Relaxed surfaces of Cu4FeS4 (I-42m)

Miller indices refer to the conventional cell with roughly a = 5.4 Å, c = 10.6 Å. A slab's termination, or an adsorbate's site, needn't be the most stable one. Unless it was free, the lattice is the bulk crystal's, which may come from another functional.

A (001) slab (8 Cu, 2 Fe and 8 S atoms, net moment 8.1 μB), relaxed in r2SCAN:
18
Lattice="5.3333 0 0 0 5.3333 0 0 0 24.5903" pbc="T T F"
S 3.934 1.399 8.261
S 1.399 3.934 8.261
Cu 0 0 9.278
Cu 2.667 0 9.593
Cu 0 2.667 9.593
Fe 2.667 2.667 9.59
S 1.357 1.357 10.984
S 3.976 3.976 10.984
Cu 0 0 12.244
Cu 2.667 2.667 12.346
S 4.024 1.309 13.606
S 1.309 4.024 13.606
Fe 0 0 15
Cu 2.667 0 14.997
Cu 0 2.667 14.997
Cu 2.667 2.667 15.312
S 1.268 1.268 16.33
S 4.066 4.066 16.33

A (001) slab (8 Cu, 2 Fe and 8 S atoms, net moment 8 μB), relaxed in r2SCAN with the first 9 atoms held:
18
Lattice="5.3333 0 0 0 5.3333 0 0 0 23.3987" pbc="T T F"
Cu 2.667 0 9.742
Cu 0 2.667 9.742
Fe 2.667 2.667 9.742
S 1.35 1.35 11.064
S 3.984 3.984 11.064
Cu 0 0 12.335
Cu 2.667 2.667 12.415
S 4.016 1.317 13.686
S 1.317 4.016 13.686
Cu 2.667 2.667 7.25
S 3.991 1.342 8.311
S 1.342 3.991 8.311
Cu 0 0 9.62
Fe 0 0 15.04
Cu 2.667 0 15.036
Cu 0 2.667 15.036
S 1.241 1.241 16.273
S 4.092 4.092 16.273

A (112) slab (16 Cu, 4 Fe and 16 S atoms, net moment 16 μB), relaxed in r2SCAN with the first 18 atoms held:
36
Lattice="6.4763 0 0 0 7.5425 0 0 0 24.8938" pbc="T T F"
Cu 6.388 0 10.136
Cu 3.182 1.886 10.159
Cu 6.453 3.771 10.182
Cu 3.182 5.657 10.159
S 4.243 0 10.947
S 1.01 1.863 10.923
S 4.27 3.771 10.91
S 1.01 5.68 10.923
Fe 2.084 0 11.692
Cu 4.257 0 13.248
Cu 0.986 1.886 13.225
Cu 4.192 3.771 13.202
Cu 0.986 5.657 13.225
S 2.074 0 13.976
S 5.29 1.909 13.989
S 2.047 3.771 14.013
S 5.29 5.634 13.989
Fe 6.365 3.771 14.758
Cu 5.425 1.787 7.638
Cu 2.039 3.771 7.59
Cu 5.425 5.756 7.638
S 0.098 0 7.776
S 3.219 1.904 7.774
S 6.385 3.771 7.799
S 3.219 5.638 7.774
Cu 2.222 0 8.309
Fe 4.271 3.771 8.646
Cu 1.887 0 16.31
Cu 5.245 1.924 16.314
Cu 2.083 3.771 16.349
Cu 5.245 5.619 16.314
S 6.363 3.771 16.995
S 6.243 0 17.103
S 3.064 1.838 17.08
S 3.064 5.705 17.08
Fe 4.12 0 17.63
